Relaxed structures: P-3m1 MgCl2(0001) on R-3m LiRhO2(0001)

3 cells of MgCl2(0001) on 4 of LiRhO2(0001), with [01-10] along [2-1-10]; the film is strained by −3.1% and −3.1% in the plane and +3.4% along its normal. The learned potential PET-MAD placed the film on the substrate, for up to three pairs of terminations. DFT then relaxed up to 6 Å on each side of the interface, with the rest of the substrate held and the rest of the film rigid, and the same atoms of each slab alone.

The interface (24 Cl, 16 Li, 12 Mg, 32 O and 16 Rh atoms), relaxed in r2SCAN+rVV10:
100
Lattice="3.0343 5.2556 0 -6.0686 0 0 0 0 56" pbc="T T F"
Li -3.034 3.55 7.607
Li 0 3.55 7.607
O -1.518 2.678 8.38
O 1.516 2.678 8.38
O -3.035 5.221 8.45
O -0.001 5.221 8.45
Rh -3.036 1.746 9.47
Rh -0.002 1.746 9.47
Rh -1.519 4.392 9.541
Rh 1.516 4.392 9.541
O -4.554 0.913 10.574
O -1.52 0.913 10.574
O -3.035 3.472 10.606
O -0.001 3.472 10.606
Li -4.548 2.633 11.819
Li -1.514 2.633 11.819
Li -3.029 5.253 11.836
Li 0.005 5.253 11.836
O -3.034 1.752 13.054
O 0 1.752 13.054
O -1.517 4.38 13.054
O 1.517 4.38 13.054
Rh -4.551 0.876 14.139
Rh -1.517 0.876 14.139
Rh -3.034 3.504 14.139
Rh 0 3.504 14.139
O -3.034 0 15.224
O 0 0 15.224
O -1.517 2.628 15.224
O 1.517 2.628 15.224
Li -3.034 1.752 16.468
Li 0 1.752 16.468
Li -1.517 4.38 16.468
Li 1.517 4.38 16.468
O -4.551 0.876 17.712
O -1.517 0.876 17.712
O -3.034 3.504 17.712
O 0 3.504 17.712
Rh -3.034 0 18.797
Rh 0 0 18.797
Rh -1.517 2.628 18.797
Rh 1.517 2.628 18.797
O -3.034 1.752 19.882
O 0 1.752 19.882
O -1.517 4.38 19.882
O 1.517 4.38 19.882
Li -4.556 0.884 21.116
Li -1.523 0.884 21.117
Li -3.04 3.498 21.14
Li -0.006 3.496 21.142
O -1.524 2.65 22.364
O 1.51 2.648 22.364
O -3.042 5.223 22.391
O -0.008 5.223 22.391
Rh -3.042 1.737 23.433
Rh -0.007 1.736 23.433
Rh -1.525 4.386 23.485
Rh 1.51 4.385 23.485
O -4.557 0.906 24.503
O -1.524 0.9 24.507
O -3.045 3.457 24.572
O -0.007 3.453 24.573
Li -1.526 2.595 25.339
Li -4.559 2.6 25.365
Cl -4.929 0.717 27.764
Cl -1.886 2.462 27.798
Cl 1.147 4.206 27.759
Mg -2.917 0.69 29.171
Mg 0.157 2.46 29.201
Mg -2.912 4.235 29.177
Cl -0.89 0.712 30.593
Cl -3.897 2.462 30.595
Cl -0.884 4.211 30.592
Cl -4.937 0.705 33.707
Cl -1.903 2.457 33.707
Cl 1.132 4.209 33.707
Mg -2.914 0.705 35.116
Mg 0.121 2.457 35.116
Mg -2.914 4.209 35.116
Cl -0.891 0.704 36.525
Cl -3.926 2.456 36.525
Cl -0.891 4.208 36.525
Cl -4.937 0.705 39.748
Cl -1.903 2.457 39.748
Cl 1.132 4.209 39.748
Mg -2.914 0.705 41.157
Mg 0.121 2.457 41.157
Mg -2.914 4.209 41.157
Cl -0.891 0.704 42.565
Cl -3.926 2.456 42.565
Cl -0.891 4.208 42.565
Cl -4.943 0.702 45.632
Cl -1.909 2.454 45.632
Cl 1.125 4.206 45.632
Mg -2.92 0.704 47.041
Mg 0.114 2.456 47.041
Mg -2.92 4.208 47.041
Cl -0.897 0.701 48.457
Cl -3.931 2.453 48.457
Cl -0.897 4.205 48.457

The strained slab of P-3m1 MgCl2(0001) alone (24 Cl and 12 Mg atoms), relaxed in r2SCAN+rVV10:
36
Lattice="3.0343 5.2556 0 -6.0686 0 0 0 0 34.56" pbc="T T F"
Cl -4.937 0.704 6.943
Cl -1.904 2.457 6.944
Cl 1.131 4.209 6.943
Mg -2.916 0.706 8.359
Mg 0.119 2.459 8.36
Mg -2.916 4.21 8.361
Cl -0.892 0.705 9.766
Cl -3.927 2.456 9.767
Cl -0.892 4.208 9.767
Cl -4.942 0.704 12.867
Cl -1.908 2.455 12.867
Cl 1.127 4.207 12.867
Mg -2.919 0.703 14.277
Mg 0.115 2.455 14.277
Mg -2.919 4.207 14.277
Cl -0.896 0.702 15.685
Cl -3.931 2.454 15.685
Cl -0.896 4.206 15.685
Cl -4.942 0.704 18.908
Cl -1.908 2.455 18.908
Cl 1.127 4.207 18.908
Mg -2.919 0.703 20.317
Mg 0.115 2.455 20.317
Mg -2.919 4.207 20.317
Cl -0.896 0.702 21.726
Cl -3.931 2.454 21.726
Cl -0.896 4.206 21.726
Cl -4.948 0.7 24.793
Cl -1.914 2.452 24.793
Cl 1.12 4.204 24.793
Mg -2.925 0.702 26.201
Mg 0.109 2.454 26.201
Mg -2.925 4.206 26.201
Cl -0.902 0.699 27.617
Cl -3.936 2.451 27.617
Cl -0.902 4.203 27.617
